Relaxed structures from a DFT study of these cases:
- Al on Zn's site with added H near the interface of amorphous HfO2 on amorphous InGaZn4O7
- Al on Zn's site near the interface of amorphous HfO2 on amorphous InGaZn4O7

They can include metastable forms and reference structures, such as a clean host or a free molecule. Learned potentials proposed many of the starting structures, and made any amorphous part.

A periodic cell (AlGa11HHf40In11O157Zn43, charge +2), relaxed in r2SCAN:
264
Lattice="11 0 0 0 11 0 0 0 26.5684" pbc="T T T"
O 4.401 8.616 0.145
O 10.964 7.111 0.55
O 2.96 6.478 0.666
In 1.507 2.497 0.852
O 6.803 8.968 0.884
O 9.733 9.493 0.867
Zn 0.179 10.773 1.043
Zn 7.347 7.101 1.091
O 6.187 5.539 1.303
Zn 5.908 1.79 1.431
Zn 2.852 8.364 1.413
O 1.317 4.458 1.491
O 1.864 9.953 1.541
O 5.174 10.975 1.524
In 8.008 10.519 1.556
Zn 4.431 5.981 1.936
O 10.889 1.557 2.017
Zn 3.34 0.042 2.177
Zn 10.188 7.93 2.161
O 7.816 1.44 2.293
Zn 5.562 9.154 2.448
O 2.647 1.845 2.493
O 5.43 3.231 2.611
O 8.939 4.12 2.609
Zn 6.964 4.351 2.647
Ga 9.325 2.355 2.724
O 8.444 7.237 2.762
O 4.293 7.797 2.842
Zn 1.487 5.141 3.246
O 3.466 5.417 3.605
O 0.132 6.486 3.648
O 7.056 9.945 3.565
Zn 1 1.828 3.719
In 3.754 3.194 3.748
O 10.265 9.148 3.906
O 4.001 10.55 4.037
In 9.103 5.673 4.068
Zn 5.801 0.184 4.41
Zn 8.214 8.637 4.359
O 9.96 1.873 4.477
O 1.746 3.496 4.476
Ga 3.647 7.095 4.48
O 7.16 4.845 4.584
O 2.199 8.345 4.551
Zn 10.12 10.936 4.637
Ga 0.417 7.93 4.76
O 5.049 2.017 5.036
O 1.253 0.266 5.092
Ga 2.727 10.022 5.174
Zn 6.394 3.326 5.396
O 8.292 7.188 5.637
O 4.958 7.252 5.807
O 10.059 4.92 5.855
Zn 1.067 4.609 5.974
Zn 6.624 6.119 6.017
Zn 9.535 3.03 6.055
O 8.879 10.45 6.051
O 2.285 6.081 6.269
O 5.991 10.801 6.442
O 0.072 7.938 6.57
Ga 1.165 1.274 6.658
O 7.749 2.411 6.736
Zn 4.663 1.291 6.766
O 5.409 4.482 6.798
Zn 5.291 8.939 6.838
Ga 7.672 0.5 6.936
O 0.393 2.897 6.94
O 3.261 9.44 6.893
Zn 4.012 5.733 7.062
Zn 10.094 9.544 7.249
In 9.476 6.518 7.277
O 2.848 1.068 7.399
Zn 1.967 7.638 7.518
O 0.154 0.161 7.756
O 7.647 5.525 7.963
In 6.587 3.657 8.372
O 6.262 8.321 8.418
O 5.229 2.018 8.515
Ga 2.679 10.399 8.491
Zn 0.447 3.753 8.731
O 10.672 5.535 8.735
O 3.586 6.846 8.687
O 9.304 8.375 8.663
O 7.812 0.26 8.758
O 1.562 8.963 8.946
O 2.336 3.904 9.085
Zn 3.298 2.263 9.195
Ga 0.268 0.863 9.453
Zn 5.816 0.544 9.577
In 6.763 6.487 9.584
O 4.255 10.257 9.604
Zn 4.519 8.293 9.703
O 2.074 0.729 9.847
O 10.41 2.428 9.815
In 7.613 9.34 9.819
O 5.401 4.888 9.996
In 3.359 5.344 10.111
In 10.813 8.78 10.099
Zn 8.314 1.447 10.384
O 7.355 3.155 10.399
Ga 10.29 5.822 10.47
O 10.516 10.745 10.649
O 8.468 6.096 10.881
O 6.188 7.995 10.945
O 0.559 7.087 11.034
O 6.959 0.047 11.091
O 4.037 2.175 11.085
Zn 5.588 3.368 11.37
O 8.951 8.837 11.433
O 3.612 7.67 11.519
H 1.046 10.454 11.546
In 3.503 10.987 11.542
Zn 8.388 4.268 11.655
O 10.489 4.516 11.75
Zn 10.698 2.565 11.773
O 2.49 5.327 12.05
Al 2.047 7.097 12.021
O 1.698 10.055 12.154
Zn 9.355 10.594 12.233
O 9.037 1.577 12.316
Zn 2.751 2.498 12.485
Zn 8.214 7.406 12.515
Ga 5.127 8.065 12.615
O 4.874 9.891 12.67
O 0.969 1.942 13.014
Zn 6.52 10.869 12.988
O 5.141 4.023 13.166
Zn 0.168 5.56 13.277
O 6.484 7.024 13.421
O 3.694 0.979 13.517
O 8.185 4.131 13.561
O 1.416 7.246 13.629
Zn 3.509 5.029 13.744
O 9.559 6.688 13.849
O 6.557 1.665 13.857
Ga 8.3 2.31 13.918
O 10.203 10.024 13.865
Zn 1.026 10.956 13.863
Zn 6.483 5.093 13.982
O 2.889 3.255 14.332
Zn 10.734 8.208 14.318
O 7.247 9.572 14.267
O 4.472 8.195 14.612
Zn 4.068 10.288 14.628
Hf 4.81 2.259 14.719
O 10.844 4.337 14.761
Hf 1.073 2.772 15.037
O 2.17 9.773 15.001
O 9.369 1.573 15.218
Hf 8.784 10.297 15.417
Hf 9.213 5.355 15.479
O 3.051 5.795 15.453
Hf 2.522 7.754 15.452
Hf 6.501 7.871 15.53
O 7.226 5.916 15.626
O 1.005 0.94 15.664
O 4.766 0.717 16.037
O 5.047 3.815 16.03
O 0.584 7.67 16.057
O 8.488 8.32 16.131
O 8.189 3.785 16.238
O 7.565 0.453 16.539
O 10.387 9.905 16.541
O 1.825 3.386 16.81
O 5.335 6.598 17.001
O 5.827 9.136 16.958
Hf 1.381 10.383 16.975
Hf 8.745 2.078 17.246
Hf 3.362 4.702 17.176
O 2.853 8.777 17.218
O 9.755 6.031 17.261
Hf 6.566 4.713 17.409
Hf 10.192 8.03 17.528
Hf 5.857 0.1 17.683
O 2.025 0.812 18.137
O 10.211 3.505 18.093
O 10.191 0.99 18.247
Hf 4.461 7.939 18.209
O 7.229 2.871 18.326
O 2.977 6.285 18.362
O 4.867 4.278 18.511
Hf 0.896 2.369 18.553
O 0.384 9.436 18.65
O 7.604 5.798 18.771
O 8.772 8.681 18.904
O 7.503 0.309 18.999
O 4.734 9.904 18.958
O 5.097 1.507 19.217
O 2.299 3.855 19.22
Hf 9.486 5.102 19.243
O 0.317 6.931 19.328
Hf 9.361 10.619 19.586
O 5.622 7.453 19.835
Hf 4.169 3.245 20.115
Hf 1.815 5.702 20.136
Hf 7.183 1.991 20.331
Hf 7.651 7.731 20.303
O 8.611 3.645 20.405
Hf 1.074 8.789 20.413
O 0.607 2.025 20.528
O 2.389 10.341 20.563
Hf 4.344 10.985 20.561
O 10.919 4.704 20.74
O 2.74 7.587 20.677
O 8.978 1.143 20.833
O 8.965 6.429 20.931
O 5.882 3.425 21.116
O 10.867 10.36 21.063
O 3.323 1.688 21.186
O 3.559 5.004 21.21
O 8.341 9.532 21.274
O 6.153 0.528 21.435
Hf 9.987 2.752 21.605
Hf 4.684 7.385 21.687
Hf 1.573 0.739 21.851
O 4.697 9.455 21.893
O 10.945 7.987 22.072
O 6.704 8 22.166
O 1.392 5.934 22.328
Hf 10.191 5.921 22.5
O 5.746 5.89 22.646
O 7.854 2.536 22.668
Hf 6.573 10.051 22.73
Hf 9.883 9.868 22.863
O 10.827 1.165 22.955
O 1.716 3.243 22.952
Hf 6.537 4.075 22.978
O 1.622 9.723 22.993
O 10.291 3.959 23.222
Hf 2.938 4.668 23.162
O 8.266 5.491 23.434
O 3.569 7.285 23.376
Hf 1.539 7.71 23.469
O 4.619 3.485 23.636
O 8.276 10.886 23.559
O 2.376 0.992 23.778
O 8.836 8.261 23.779
Hf 7.102 7.079 24.098
O 5.719 0.59 24.229
Hf 0.53 2.477 24.505
O 10.955 6.722 24.476
O 6.039 8.887 24.507
Hf 7.759 1.511 24.656
O 10.778 9.676 24.741
Hf 4.064 1.884 24.857
Zn 9.132 4.15 24.924
O 2.453 5.682 24.871
O 7.181 3.578 24.971
Hf 1.843 10.435 24.991
O 9.541 2.095 25.121
O 5.597 6.112 25.257
O 2.15 8.421 25.288
Hf 3.914 7.164 25.474
O 2.396 2.923 25.579
Hf 9.852 8.092 25.644
O 3.658 0.028 25.774
O 10.977 4.108 25.754
O 8.197 6.983 25.902
O 0.828 0.88 26.051
Hf 5.556 10.188 26.058
O 7.277 0.396 26.311
Zn 5.904 4.394 26.256
O 5.104 2.602 26.391
Hf 1.098 5.627 26.425

A periodic cell (AlGa11HHf40In11O157Zn43, charge +2), relaxed in r2SCAN:
264
Lattice="11 0 0 0 11 0 0 0 26.5684" pbc="T T T"
O 4.387 8.605 0.125
O 2.943 6.47 0.644
O 10.952 7.114 0.555
In 1.505 2.51 0.835
O 6.769 8.967 0.912
O 9.714 9.494 0.888
Zn 0.152 10.788 1.037
Zn 7.321 7.103 1.095
O 6.159 5.545 1.314
Zn 5.893 1.787 1.436
Zn 2.837 8.366 1.408
O 1.303 4.468 1.468
O 1.846 9.96 1.509
O 5.161 10.972 1.533
In 7.982 10.515 1.573
Zn 4.407 6.012 1.948
O 10.871 1.574 2.011
Zn 3.32 0.045 2.164
Zn 10.164 7.927 2.168
O 7.803 1.44 2.303
O 2.626 1.85 2.483
Zn 5.524 9.146 2.484
O 5.414 3.224 2.615
O 8.902 4.133 2.635
Ga 9.306 2.37 2.724
Zn 6.928 4.363 2.672
O 8.417 7.242 2.768
O 4.223 7.809 2.848
Zn 1.466 5.166 3.216
O 3.445 5.421 3.603
O 7.025 9.951 3.584
Zn 0.981 1.834 3.717
In 3.727 3.21 3.732
O 0.104 6.496 3.657
O 10.229 9.161 3.922
O 3.971 10.586 4.04
In 9.056 5.686 4.093
Zn 5.778 0.212 4.412
O 1.713 3.514 4.448
Zn 8.164 8.619 4.358
O 9.947 1.897 4.479
Ga 3.624 7.07 4.546
O 7.106 4.869 4.609
O 2.175 8.347 4.585
Zn 10.088 10.96 4.614
Ga 0.391 7.946 4.765
O 5.016 2.048 5.041
O 1.224 0.28 5.122
Ga 2.705 10.031 5.174
Zn 6.344 3.361 5.43
O 8.264 7.186 5.647
O 5.023 7.389 5.697
Zn 1.036 4.642 5.921
O 10.043 4.937 5.864
Zn 6.508 6.156 6.027
Zn 9.535 3.045 6.07
O 8.876 10.526 6.067
O 2.325 6.066 6.263
O 5.991 10.854 6.459
O 0.07 7.95 6.583
Ga 1.13 1.287 6.691
Zn 4.622 1.308 6.757
O 7.741 2.455 6.754
Zn 5.314 8.977 6.765
O 5.357 4.526 6.852
O 3.262 9.479 6.894
Ga 7.667 0.555 6.964
O 0.401 2.933 6.953
Zn 10.094 9.576 7.192
In 9.457 6.523 7.28
O 2.821 1.115 7.43
Zn 3.711 5.315 7.409
Zn 2.017 7.65 7.508
O 0.154 0.175 7.834
O 7.653 5.524 7.992
In 6.593 3.681 8.375
O 6.263 8.325 8.371
O 5.227 2.056 8.486
Ga 2.683 10.426 8.492
O 9.22 8.416 8.587
Zn 0.592 3.844 8.72
O 7.817 0.304 8.795
O 10.726 5.609 8.758
O 3.508 6.842 8.763
O 2.551 4.13 8.906
O 1.568 8.983 8.942
Zn 3.316 2.374 9.198
Zn 5.754 0.565 9.526
Ga 0.34 0.874 9.538
In 6.753 6.479 9.597
Zn 4.54 8.291 9.552
O 4.256 10.236 9.586
In 7.524 9.365 9.793
O 2.161 0.763 9.89
O 10.658 2.51 9.851
In 10.73 8.794 9.946
O 5.346 4.95 10.053
O 7.364 3.217 10.405
In 3.299 5.505 10.394
Zn 8.144 1.446 10.48
Ga 10.332 5.885 10.498
O 10.771 10.688 10.79
O 8.495 6.158 10.872
O 6.077 7.998 10.894
O 6.82 0.054 11.084
O 4.067 2.219 11.059
O 0.566 7.22 11.054
Zn 5.582 3.432 11.367
O 8.893 8.91 11.364
In 3.561 0.098 11.522
H 1.095 10.163 11.518
Zn 8.442 4.323 11.64
O 3.548 7.365 11.65
O 10.507 4.55 11.737
Zn 10.747 2.593 11.809
Al 1.918 7.913 12.015
O 1.858 9.714 11.994
O 2.401 4.745 12.167
Zn 9.422 10.587 12.223
O 9.063 1.553 12.263
Zn 2.724 2.71 12.432
Zn 8.269 7.446 12.514
Ga 5.112 8.005 12.594
O 4.802 9.826 12.638
O 1.008 1.858 13.038
Zn 6.473 10.811 12.991
Zn 0.616 5.459 13.129
O 5.168 4.028 13.191
O 6.516 7.027 13.38
O 3.717 0.995 13.46
O 8.219 4.1 13.534
O 1.481 7.28 13.581
O 6.569 1.632 13.815
Zn 3.538 5.006 13.794
O 9.575 6.686 13.799
Zn 0.975 0.024 13.943
Ga 8.302 2.273 13.883
O 10.259 9.982 13.856
Zn 6.52 5.099 13.963
O 7.282 9.564 14.246
Zn 10.739 8.132 14.34
O 2.949 3.195 14.428
O 10.969 4.355 14.645
O 4.506 8.187 14.606
Zn 4.061 10.301 14.593
Hf 4.834 2.249 14.712
O 2.16 9.797 14.936
Hf 1.133 2.774 15.073
O 9.378 1.525 15.167
Hf 9.274 5.303 15.329
Hf 2.571 7.759 15.415
Hf 8.816 10.283 15.422
O 3.049 5.794 15.463
Hf 6.542 7.858 15.514
O 7.271 5.908 15.588
O 0.99 0.957 15.749
O 4.783 0.69 16.011
O 5.086 3.803 16.032
O 0.644 7.7 16.055
O 8.503 8.323 16.125
O 8.221 3.753 16.173
O 7.599 0.43 16.552
O 10.401 9.892 16.58
O 1.845 3.394 16.849
O 5.367 6.581 16.977
O 5.877 9.117 16.965
Hf 1.404 10.334 16.983
O 9.772 5.99 17.119
O 2.934 8.792 17.145
Hf 8.777 2.082 17.213
Hf 3.392 4.713 17.198
Hf 6.617 4.708 17.365
Hf 10.216 7.96 17.513
Hf 5.869 0.085 17.674
O 10.237 3.486 18.061
O 2.03 0.757 18.172
Hf 4.503 7.933 18.185
O 10.188 0.968 18.267
O 7.258 2.853 18.288
O 3 6.303 18.378
Hf 0.91 2.333 18.548
O 4.909 4.295 18.508
O 0.526 9.281 18.627
O 7.667 5.807 18.718
O 8.832 8.658 18.918
O 4.728 9.906 18.949
O 7.472 0.279 19.021
O 5.111 1.518 19.205
O 2.312 3.855 19.226
Hf 9.554 5.12 19.188
O 0.203 6.723 19.211
Hf 9.32 10.62 19.598
O 5.631 7.439 19.829
Hf 4.188 3.263 20.106
Hf 1.784 5.681 20.143
Hf 7.189 2.01 20.312
Hf 7.668 7.714 20.297
O 8.63 3.641 20.372
O 0.598 2.03 20.52
Hf 1.116 8.86 20.465
Hf 4.369 0.005 20.558
O 2.406 10.375 20.623
O 2.694 7.566 20.716
O 8.959 1.145 20.842
O 10.914 4.676 20.765
O 8.946 6.399 20.939
O 10.851 10.377 21.042
O 5.898 3.438 21.112
O 3.345 1.713 21.173
O 3.543 4.983 21.233
O 8.331 9.528 21.275
O 6.157 0.547 21.445
Hf 9.973 2.766 21.596
Hf 4.691 7.369 21.687
Hf 1.583 0.807 21.873
O 4.721 9.448 21.862
O 10.951 7.953 22.04
O 6.71 7.984 22.162
O 1.381 5.887 22.34
Hf 10.171 5.913 22.504
O 5.746 5.887 22.65
O 7.86 2.554 22.676
Hf 6.593 10.038 22.709
O 1.676 3.141 22.898
Hf 9.914 9.87 22.875
O 10.82 1.146 22.972
Hf 6.523 4.07 22.991
O 1.527 9.705 22.99
O 10.28 3.95 23.235
Hf 2.885 4.586 23.157
O 3.585 7.335 23.379
O 8.26 5.484 23.459
Hf 1.547 7.676 23.452
O 4.6 3.466 23.626
O 8.286 10.884 23.552
O 2.43 0.934 23.769
O 8.857 8.251 23.769
Hf 7.102 7.085 24.102
O 5.715 0.6 24.239
Hf 0.479 2.473 24.519
O 10.956 6.725 24.481
O 6.067 8.903 24.501
Hf 7.745 1.496 24.655
O 2.44 5.681 24.831
O 10.746 9.713 24.785
Hf 4.066 1.862 24.863
Zn 9.102 4.151 24.931
O 7.154 3.562 24.983
Hf 1.828 10.421 24.995
O 9.519 2.094 25.148
O 5.599 6.111 25.257
O 2.127 8.41 25.277
O 2.369 2.936 25.528
Hf 3.907 7.15 25.464
Hf 9.849 8.101 25.65
O 3.647 0.022 25.797
O 10.952 4.117 25.754
O 8.184 7.01 25.912
O 0.826 0.892 26.046
Hf 5.547 10.178 26.066
O 7.268 0.388 26.318
Zn 5.884 4.393 26.272
O 5.066 2.608 26.409
Hf 1.084 5.642 26.401

A periodic cell (AlGa11HHf40In11O157Zn43, charge +2), relaxed in r2SCAN:
264
Lattice="11 0 0 0 11 0 0 0 26.5684" pbc="T T T"
O 4.407 8.621 0.139
O 10.963 7.12 0.551
O 2.963 6.487 0.663
In 1.493 2.512 0.852
O 6.807 8.983 0.882
O 9.732 9.502 0.866
Zn 0.174 10.786 1.043
Zn 7.346 7.114 1.096
O 6.185 5.552 1.303
Zn 5.902 1.807 1.432
Zn 2.854 8.378 1.399
O 1.315 4.475 1.494
O 1.867 9.967 1.518
O 5.169 10.99 1.524
In 8.011 10.536 1.556
Zn 4.428 5.992 1.937
O 10.877 1.571 2.015
Zn 3.332 0.058 2.177
Zn 10.181 7.939 2.163
O 7.808 1.46 2.29
Zn 5.567 9.172 2.444
O 2.634 1.861 2.495
O 5.413 3.254 2.603
O 8.93 4.142 2.626
Ga 9.316 2.376 2.727
Zn 6.954 4.368 2.657
O 8.437 7.256 2.772
O 4.297 7.818 2.834
Zn 1.475 5.167 3.248
O 3.456 5.449 3.615
O 7.055 9.968 3.561
Zn 0.99 1.851 3.723
In 3.74 3.218 3.744
O 0.121 6.509 3.654
O 10.259 9.175 3.906
O 3.987 10.569 4.035
In 9.089 5.696 4.089
Zn 5.787 0.22 4.381
Zn 8.209 8.659 4.368
O 9.956 1.899 4.478
O 1.734 3.525 4.476
Ga 3.655 7.132 4.471
O 7.14 4.873 4.588
O 2.196 8.364 4.555
Zn 10.114 10.962 4.644
Ga 0.41 7.957 4.761
O 5.029 2.053 5.04
O 1.253 0.296 5.101
Ga 2.72 10.043 5.185
Zn 6.374 3.361 5.416
O 8.278 7.214 5.656
O 4.945 7.278 5.816
O 10.046 4.955 5.879
Zn 1.057 4.629 5.984
Zn 6.62 6.142 6.041
Zn 9.526 3.057 6.059
O 8.871 10.485 6.058
O 2.263 6.098 6.322
O 5.973 10.82 6.395
O 0.058 7.977 6.567
Ga 1.16 1.311 6.666
O 7.737 2.438 6.725
Zn 4.648 1.3 6.764
O 5.427 4.543 6.826
Zn 5.311 8.976 6.791
Ga 7.641 0.527 6.924
O 0.375 2.928 6.941
O 3.259 9.469 6.902
Zn 3.992 5.751 7.083
In 9.476 6.559 7.307
Zn 10.091 9.588 7.257
O 2.836 1.094 7.429
Zn 1.912 7.638 7.55
O 0.174 0.19 7.768
O 7.678 5.532 8.011
In 6.598 3.66 8.392
O 6.31 8.334 8.386
O 5.225 2.035 8.495
Ga 2.639 10.42 8.496
O 7.7 0.283 8.736
Zn 0.456 3.838 8.722
O 9.308 8.413 8.669
O 10.739 5.651 8.777
O 3.572 6.877 8.751
O 2.368 3.921 8.973
O 1.534 8.98 8.95
Zn 3.294 2.268 9.188
Ga 0.232 0.924 9.47
Zn 4.598 8.356 9.516
Zn 5.752 0.581 9.628
In 6.782 6.469 9.633
O 4.198 10.265 9.617
O 10.48 2.538 9.826
In 7.624 9.375 9.796
O 2.018 0.727 9.889
O 5.407 4.872 10.003
In 3.332 5.312 10.101
In 10.792 8.935 10.114
Zn 8.331 1.387 10.388
O 7.392 3.131 10.406
O 10.109 10.868 10.416
Ga 10.339 5.932 10.517
O 8.492 6.105 10.918
O 5.991 7.943 10.908
O 6.927 0.023 11.093
O 4.069 2.129 11.053
O 0.532 7.256 11.123
Zn 5.608 3.347 11.369
O 8.897 8.842 11.449
In 3.359 0.028 11.563
Zn 8.465 4.245 11.632
Zn 10.734 2.611 11.787
O 10.579 4.583 11.75
O 3.454 7.349 11.892
O 1.682 9.751 12.041
O 2.714 4.882 12.07
H 3.259 6.389 12.152
Al 1.782 8.022 12.15
Zn 9.376 10.601 12.239
O 9.08 1.589 12.323
Zn 2.753 2.793 12.357
Zn 8.301 7.392 12.571
O 4.781 9.823 12.602
Ga 5.171 8.038 12.662
O 1.062 1.888 12.929
Zn 6.449 10.814 12.963
O 5.238 3.947 13.21
Zn 0.345 5.585 13.262
O 6.541 6.999 13.41
O 3.702 0.936 13.499
O 8.251 4.1 13.547
O 1.406 7.248 13.67
Zn 1.057 10.886 13.736
O 10.218 9.982 13.847
O 6.579 1.595 13.856
Ga 8.306 2.274 13.911
Zn 3.638 4.942 13.864
O 9.605 6.646 13.887
Zn 6.563 5.068 13.967
O 7.228 9.553 14.259
O 2.936 3.179 14.362
Zn 10.694 8.176 14.455
O 4.521 8.167 14.631
Zn 4.067 10.261 14.608
Hf 4.817 2.192 14.703
O 10.918 4.293 14.702
O 2.176 9.704 14.931
Hf 1.115 2.695 14.986
O 9.37 1.525 15.217
Hf 9.264 5.259 15.444
Hf 8.776 10.301 15.391
O 3.045 5.755 15.469
Hf 2.567 7.721 15.483
O 1.02 0.855 15.58
O 7.271 5.885 15.622
Hf 6.532 7.837 15.551
O 4.764 0.66 16.041
O 5.032 3.767 16.04
O 0.646 7.702 16.138
O 8.504 8.312 16.115
O 8.181 3.725 16.211
O 7.553 0.428 16.531
O 10.369 9.887 16.528
O 1.802 3.321 16.791
Hf 1.373 10.337 16.925
O 5.362 6.581 16.992
O 5.87 9.099 16.99
Hf 3.348 4.632 17.188
O 9.786 6.003 17.215
O 2.906 8.791 17.202
Hf 8.728 2.04 17.253
Hf 6.573 4.689 17.389
Hf 10.175 8.008 17.533
Hf 5.858 0.069 17.684
O 2 0.771 18.092
O 10.204 3.483 18.084
O 10.195 0.972 18.238
Hf 4.485 7.913 18.215
O 7.234 2.872 18.333
O 2.978 6.265 18.329
Hf 0.892 2.336 18.529
O 4.874 4.27 18.514
O 0.378 9.421 18.641
O 7.628 5.779 18.741
O 8.766 8.677 18.903
O 7.525 0.326 18.984
O 4.752 9.877 18.973
O 5.096 1.491 19.211
O 2.311 3.838 19.183
Hf 9.499 5.087 19.222
O 0.309 6.912 19.318
Hf 9.372 10.611 19.585
O 5.64 7.427 19.839
Hf 4.177 3.233 20.113
Hf 1.825 5.693 20.113
Hf 7.197 1.991 20.335
Hf 7.661 7.726 20.312
O 8.624 3.642 20.407
Hf 1.081 8.783 20.398
O 0.625 2.014 20.517
O 2.758 7.579 20.638
O 2.396 10.332 20.555
Hf 4.353 10.976 20.56
O 10.935 4.691 20.727
O 8.993 1.14 20.832
O 8.973 6.418 20.921
O 5.887 3.422 21.112
O 10.879 10.355 21.058
O 3.331 1.678 21.19
O 3.552 4.987 21.196
O 8.352 9.528 21.273
O 6.165 0.519 21.427
Hf 10.01 2.749 21.592
Hf 4.69 7.391 21.685
Hf 1.581 0.728 21.849
O 4.701 9.454 21.9
O 10.949 7.99 22.067
O 6.709 8.002 22.167
O 1.397 5.944 22.316
Hf 10.202 5.915 22.485
O 5.744 5.892 22.639
O 7.849 2.533 22.663
Hf 6.579 10.053 22.736
O 10.835 1.165 22.948
Hf 9.889 9.871 22.86
O 1.721 3.253 22.954
Hf 6.541 4.078 22.974
O 1.633 9.726 22.996
O 10.295 3.959 23.212
Hf 2.944 4.678 23.154
O 8.271 5.497 23.428
O 3.564 7.282 23.367
Hf 1.534 7.713 23.471
O 4.622 3.49 23.632
O 8.283 10.892 23.555
O 2.372 0.999 23.781
O 8.835 8.272 23.782
Hf 7.108 7.082 24.1
O 5.724 0.591 24.224
Hf 0.538 2.477 24.5
O 10.953 6.724 24.475
O 6.04 8.889 24.507
Hf 7.762 1.518 24.651
O 10.786 9.676 24.738
Hf 4.065 1.893 24.856
Zn 9.14 4.154 24.915
O 2.454 5.687 24.869
O 7.188 3.586 24.967
Hf 1.847 10.44 24.997
O 9.547 2.1 25.112
O 5.599 6.115 25.251
O 2.155 8.423 25.288
Hf 3.918 7.169 25.469
O 2.401 2.924 25.585
Hf 9.852 8.099 25.644
O 3.664 0.035 25.77
O 10.985 4.111 25.752
O 8.196 6.99 25.905
O 0.827 0.886 26.049
Hf 5.561 10.195 26.055
O 7.281 0.404 26.307
Zn 5.912 4.403 26.256
O 5.112 2.609 26.384
Hf 1.099 5.637 26.423
